Relaxed structures from a DFT study of one Ga atom on free-standing monolayer h-BN with a four-atom hole (one N and its three neighbours) whose 6 rim atoms each carry one H

They can include metastable forms and reference structures, such as a clean host or a free molecule. Learned potentials proposed many of the starting structures, and made any amorphous part.

A slab (B33GaH6N35, net moment 1 μB), relaxed in r2SCAN+rVV10:
75
Lattice="14.9964 0 0 -7.4982 12.9873 0 0 0 14" pbc="T T F"
H 1.766 0.45 5.511
N -4.9 12.947 5.796
H 7.951 11.29 5.863
B -4.941 11.52 5.925
N -6.18 10.801 6.03
B 3.779 0.742 6.086
N -3.711 10.816 6.108
N 5.019 0.018 6.205
B -2.476 11.559 6.198
N 3.742 2.177 6.275
B -3.739 9.386 6.284
B 8.748 9.393 6.346
N -1.24 10.841 6.319
B 6.256 0.745 6.365
N 6.248 2.188 6.41
B 2.501 2.917 6.432
B 4.995 2.906 6.365
N 2.501 4.363 6.39
N 4.998 4.352 6.424
B 3.75 5.08 6.4
N 1.249 6.527 6.432
N 3.749 6.522 6.435
B -0.004 7.241 6.443
B 2.498 7.243 6.445
N -4.997 8.677 6.382
N -2.496 8.675 6.374
N -0.002 8.681 6.415
B -1.247 9.399 6.364
B 0 11.567 6.433
N 7.498 0.023 6.464
B 7.496 2.91 6.539
N -0.005 4.393 6.529
B 1.25 5.09 6.452
B 6.247 5.077 6.504
N -1.256 6.525 6.492
N 6.248 6.524 6.546
B -2.504 7.239 6.48
B 4.995 7.243 6.526
B 9.996 7.239 6.513
N 2.492 8.68 6.499
B 1.245 9.402 6.475
N 1.239 10.844 6.523
B 8.739 0.744 6.627
H 13.779 1.266 6.551
N -1.244 2.266 6.649
N 1.242 2.278 6.646
B -0.005 2.964 6.611
N 7.495 4.354 6.553
B -1.262 5.088 6.565
B 8.744 5.076 6.596
N -3.754 6.52 6.557
N 8.743 6.524 6.557
B 7.495 7.254 6.568
N 4.988 8.679 6.645
N 7.496 8.71 6.598
B 3.733 9.395 6.647
N 8.741 2.188 6.657
N -2.509 4.361 6.682
N 9.992 4.351 6.672
B 11.241 5.078 6.651
B 2.473 11.561 6.711
N 9.972 0.017 6.783
B 9.996 2.903 6.751
B 12.487 2.913 6.76
B 6.23 9.399 6.823
N 3.705 10.825 6.808
H 1.196 1.313 6.943
N 11.242 2.177 6.909
B 11.2 0.729 7.068
N 6.133 10.771 7.231
B 4.906 11.513 7.197
H 6.954 11.277 7.544
N 4.826 12.916 7.475
H 13.123 0.368 7.905
Ga -5.763 12.274 8.489

A slab (B33GaH6N35, net moment 1 μB), relaxed in r2SCAN+rVV10:
75
Lattice="14.9964 0 0 -7.4982 12.9873 0 0 0 14" pbc="T T F"
H 1.27 1.408 5.18
N 1.253 2.344 5.549
H 13.692 1.297 5.574
N -1.277 2.274 5.821
B -0.011 2.946 5.864
B 2.499 2.917 5.996
N 3.731 2.164 6.167
B 3.747 0.719 6.318
B 4.987 2.881 6.314
B 12.491 2.888 6.253
N -0.004 4.343 6.264
N 2.495 4.338 6.28
B 1.251 5.071 6.308
N -2.498 12.982 6.335
B 6.247 0.716 6.36
N 6.241 2.162 6.376
N 4.993 4.325 6.407
N 12.493 4.328 6.412
B -1.262 5.057 6.383
B 3.747 5.051 6.416
N 1.245 6.501 6.403
H 7.944 11.279 6.365
B -2.495 11.538 6.429
N -0.002 12.982 6.417
B 8.745 0.714 6.491
N 11.268 2.145 6.498
N 8.749 2.158 6.496
B 7.495 2.88 6.464
B 10.007 2.872 6.508
N 7.493 4.322 6.524
N 9.997 4.318 6.527
B 6.243 5.044 6.532
B 11.243 5.044 6.528
N -1.255 6.491 6.469
N 3.741 6.487 6.528
B -2.505 7.208 6.541
B -0.006 7.216 6.455
B 2.494 7.213 6.504
N -2.502 8.647 6.534
N -0.007 8.654 6.488
B -1.255 9.374 6.491
B 1.241 9.374 6.53
N -6.193 10.784 6.53
N -3.731 10.803 6.495
N -1.249 10.816 6.451
N 1.24 10.815 6.527
B -4.975 11.522 6.505
B -0.004 11.539 6.456
N -4.95 12.947 6.487
B 8.743 5.043 6.575
N 11.244 6.484 6.596
N 2.487 8.649 6.581
B -3.75 9.365 6.565
B 2.483 11.535 6.644
N 2.49 12.979 6.607
H 1.7 0.458 6.706
B 11.236 0.711 6.739
N 6.24 6.484 6.663
N 8.74 6.487 6.663
B 4.988 7.204 6.657
B 7.488 7.213 6.738
B 9.993 7.205 6.659
N 9.995 8.645 6.672
B 3.728 9.363 6.736
B 8.741 9.367 6.703
N 4.976 8.638 6.796
N 3.712 10.802 6.804
N 7.483 8.659 6.871
B 6.212 9.349 7.036
B 4.921 11.51 7.143
N 4.896 12.944 7.134
H 13.225 0.465 7.4
N 6.097 10.735 7.411
H 6.9 11.194 7.806
Ga 0.629 3.628 8.82

A slab (B33GaH6N35, net moment 1 μB), relaxed in r2SCAN+rVV10:
75
Lattice="14.9964 0 0 -7.4982 12.9873 0 0 0 14" pbc="T T F"
H 1.235 1.409 5.071
H 13.698 1.286 5.54
N 1.233 2.334 5.467
N -1.282 2.274 5.74
B -0.028 2.966 5.73
B 2.488 2.932 5.841
N 3.723 2.177 6.007
N -0.018 4.371 6.045
B 4.98 2.898 6.141
B 12.481 2.9 6.129
N 2.488 4.357 6.071
B 1.235 5.077 6.112
N 4.992 0.009 6.177
N 7.487 0.009 6.245
B 3.748 0.739 6.171
B 6.241 0.732 6.195
N 6.233 2.176 6.209
N 4.985 4.34 6.223
N 12.481 4.342 6.241
B -1.269 5.069 6.196
B 3.735 5.066 6.219
N 1.234 6.51 6.245
B -2.5 11.55 6.245
B 8.736 0.728 6.33
N 8.738 2.172 6.343
B 7.486 2.894 6.303
N -1.266 6.506 6.293
N 3.733 6.502 6.343
B -0.017 7.226 6.281
B 2.482 7.223 6.33
N -0.017 8.666 6.307
B -1.265 9.386 6.304
B 1.23 9.386 6.35
N -3.736 10.812 6.296
N -1.258 10.829 6.261
N 1.228 10.828 6.346
H 7.936 11.301 6.332
B -0.013 11.552 6.275
N 9.975 0.004 6.45
N 11.255 2.159 6.374
B 9.997 2.885 6.365
N 7.483 4.337 6.364
N 9.986 4.332 6.375
B 6.233 5.059 6.362
B 8.734 5.056 6.42
B 11.235 5.056 6.362
N 11.233 6.498 6.423
B -2.514 7.219 6.364
N -2.512 8.66 6.351
N 2.476 8.661 6.403
B -3.757 9.374 6.386
B -4.968 11.528 6.361
N -4.952 12.958 6.368
H 1.677 0.465 6.507
N 6.231 6.499 6.498
N 8.73 6.501 6.513
B 4.978 7.219 6.485
B 9.984 7.215 6.5
N 9.986 8.659 6.517
N -6.196 10.807 6.485
B 2.469 11.548 6.473
B 11.222 0.724 6.609
B 7.478 7.226 6.592
N 4.967 8.653 6.631
B 3.715 9.375 6.562
B 8.734 9.372 6.599
N 3.695 10.813 6.633
N 7.474 8.673 6.749
B 6.197 9.366 6.897
B 4.895 11.518 6.998
N 4.871 12.951 7.017
H 13.201 0.451 7.32
N 6.072 10.748 7.27
H 6.836 11.242 7.713
Ga -5.899 12.208 8.929

A slab (B33GaH6N35, net moment 1 μB), relaxed in r2SCAN+rVV10:
75
Lattice="14.9964 0 0 -7.4982 12.9873 0 0 0 14" pbc="T T F"
H 1.248 1.314 5.504
N 1.239 2.277 5.795
H 13.727 1.245 5.866
B -0.017 2.953 5.932
N -1.259 2.239 6.037
B 2.506 2.907 6.094
N -0.012 4.369 6.121
N 2.499 4.341 6.221
B 1.248 5.067 6.214
N 3.731 2.155 6.282
B -1.264 5.059 6.298
N 1.245 6.496 6.338
B 3.75 0.71 6.432
B 6.248 0.71 6.413
N 6.242 2.155 6.436
B 4.989 2.876 6.377
B 12.484 2.882 6.356
N 4.993 4.32 6.425
N 12.489 4.324 6.394
B 3.747 5.049 6.382
N -1.259 6.492 6.39
B -0.008 7.211 6.383
N -0.007 8.648 6.435
N -1.247 10.809 6.446
N -2.496 12.975 6.398
B 8.745 0.707 6.542
B 7.495 2.874 6.517
B 11.241 5.04 6.525
N 3.744 6.485 6.484
B -2.507 7.203 6.494
B 2.494 7.207 6.453
N -2.501 8.639 6.505
N 2.486 8.642 6.545
B -1.255 9.367 6.459
B 1.241 9.367 6.495
N -3.723 10.789 6.532
N 1.24 10.809 6.519
H 7.958 11.299 6.537
B -2.491 11.528 6.46
B -0.003 11.533 6.462
N -0.001 12.976 6.451
N 11.266 2.139 6.607
N 8.748 2.152 6.558
B 10.005 2.866 6.579
N 7.493 4.316 6.565
N 9.996 4.312 6.567
B 6.242 5.039 6.553
B 8.742 5.038 6.607
N 11.242 6.479 6.569
B 4.988 7.2 6.645
B -3.748 9.353 6.572
N -6.185 10.779 6.639
B -4.961 11.503 6.604
N -4.933 12.926 6.634
N 6.24 6.479 6.671
N 8.739 6.481 6.682
B 9.992 7.199 6.661
N 9.995 8.637 6.688
B 3.725 9.352 6.73
B 2.479 11.525 6.665
N 2.487 12.971 6.661
B 11.23 0.699 6.835
B 7.487 7.208 6.761
N 4.975 8.631 6.799
B 8.741 9.359 6.76
N 3.703 10.787 6.826
H 1.706 0.38 6.931
N 7.481 8.651 6.914
B 6.207 9.339 7.077
B 4.901 11.484 7.208
N 4.872 12.917 7.241
H 13.223 0.387 7.547
N 6.079 10.714 7.48
H 6.862 11.19 7.901
Ga 0.217 1.857 8.496

A slab (B33GaH6N35, net moment 1 μB), relaxed in r2SCAN+rVV10:
75
Lattice="14.9964 0 0 -7.4982 12.9873 0 0 0 14" pbc="T T F"
H 13.165 0.375 5.072
H 7.043 11.231 5.546
N 4.869 12.9 5.472
N 6.179 10.752 5.748
B 4.953 11.491 5.738
B 11.222 0.701 5.847
N 11.259 2.148 6.012
B 10.007 2.876 6.149
B 6.254 9.372 6.139
N 3.732 10.798 6.056
B 2.494 11.53 6.125
N 2.491 12.976 6.081
B 8.752 0.714 6.231
N 8.755 2.159 6.233
B 12.492 2.888 6.173
N -2.494 4.331 6.182
N 10.006 4.322 6.219
B 11.252 5.051 6.204
B 3.753 9.366 6.208
H 1.251 1.235 6.33
N 0.013 4.358 6.299
B 8.757 5.048 6.314
B -1.244 5.06 6.251
N -3.741 6.492 6.257
N -1.241 6.496 6.272
B -2.49 7.212 6.288
B 0.012 7.212 6.315
B 10.008 7.213 6.343
N 2.507 8.65 6.305
N 5.005 8.65 6.253
N 0.011 8.651 6.321
B 1.259 9.372 6.295
N 1.254 10.814 6.259
B 0.011 11.537 6.344
N -1.237 2.232 6.365
B 0.009 2.933 6.36
B 7.508 2.881 6.372
N 7.509 4.325 6.375
B 6.261 5.048 6.431
B 1.268 5.058 6.392
N 1.264 6.495 6.36
N 3.762 6.491 6.433
N 6.262 6.494 6.386
N 8.757 6.494 6.355
B 2.513 7.213 6.375
B 5.01 7.214 6.373
B 7.509 7.227 6.376
N -2.484 8.649 6.36
N 7.509 8.68 6.385
B -1.236 9.372 6.364
N -1.23 10.813 6.418
N 0.01 12.981 6.356
B 6.266 0.714 6.496
H 13.766 1.232 6.502
N 1.247 2.23 6.484
N 6.262 2.159 6.509
N 2.515 4.331 6.522
N 5.011 4.322 6.522
B 3.765 5.051 6.508
N -4.982 8.649 6.463
B -3.727 9.364 6.487
B 2.523 2.89 6.602
B 5.01 2.876 6.601
B 8.768 9.369 6.62
N -3.704 10.793 6.647
B -2.469 11.53 6.575
N -2.469 12.975 6.642
N 3.758 2.149 6.755
B 3.796 0.697 6.905
N -6.144 10.743 7.026
B -4.915 11.48 7.008
H 8.014 11.221 7.327
N -4.837 12.885 7.277
H 1.849 0.314 7.716
Ga -0.129 1.786 8.928

A slab (B33H6N35), relaxed in r2SCAN+rVV10:
74
Lattice="14.9964 0 0 -7.4982 12.9873 0 0 0 14" pbc="T T F"
H 1.243 1.401 5.723
H 13.691 1.3 6.107
N 1.234 2.334 6.1
B -0.027 2.97 6.349
N -1.283 2.278 6.351
B 2.49 2.932 6.473
N 3.721 2.177 6.646
B 12.479 2.902 6.741
N -0.019 4.372 6.674
N 2.487 4.358 6.7
B 1.235 5.078 6.746
N 4.99 0.008 6.827
B 3.739 0.735 6.813
B 6.237 0.73 6.84
N 6.231 2.175 6.843
B 4.977 2.896 6.773
N 4.983 4.34 6.849
B -1.27 5.071 6.828
B 3.734 5.065 6.847
H 7.937 11.293 6.846
N 7.485 0.008 6.898
B 7.483 2.894 6.927
N 12.48 4.343 6.867
N -1.268 6.506 6.938
N 1.233 6.51 6.889
B -0.018 7.227 6.933
N -1.26 10.829 6.94
B -2.505 11.551 6.922
B -0.015 11.552 6.941
B 8.733 0.728 6.969
N 8.737 2.171 6.968
N 11.254 2.158 6.983
B 9.995 2.886 6.981
N 7.482 4.336 6.98
N 9.985 4.332 6.992
B 6.231 5.058 6.979
B 8.732 5.057 7.034
B 11.233 5.057 6.988
N 3.731 6.502 6.975
B -2.516 7.221 7.013
B 2.481 7.224 6.973
N -2.513 8.66 7.018
N -0.019 8.667 6.973
B -1.266 9.387 6.977
B 1.229 9.386 7.012
N -6.202 10.799 7.021
N -3.74 10.816 6.992
N 1.228 10.828 7.01
B -4.982 11.534 7.004
N -4.954 12.958 6.998
N 9.975 0.004 7.09
N 6.229 6.499 7.111
N 8.728 6.501 7.122
N 11.232 6.498 7.059
B 4.977 7.217 7.108
B 9.982 7.218 7.126
N 2.475 8.661 7.057
N 9.984 8.658 7.15
B -3.76 9.378 7.051
B 2.47 11.548 7.125
H 1.691 0.469 7.184
B 11.221 0.725 7.224
B 7.476 7.226 7.195
B 3.715 9.375 7.207
B 8.73 9.379 7.181
N 4.965 8.651 7.258
N 7.471 8.672 7.336
N 3.7 10.814 7.282
B 6.2 9.36 7.501
B 4.907 11.52 7.62
N 4.879 12.954 7.621
H 13.21 0.475 7.875
N 6.085 10.745 7.881
H 6.89 11.2 8.277
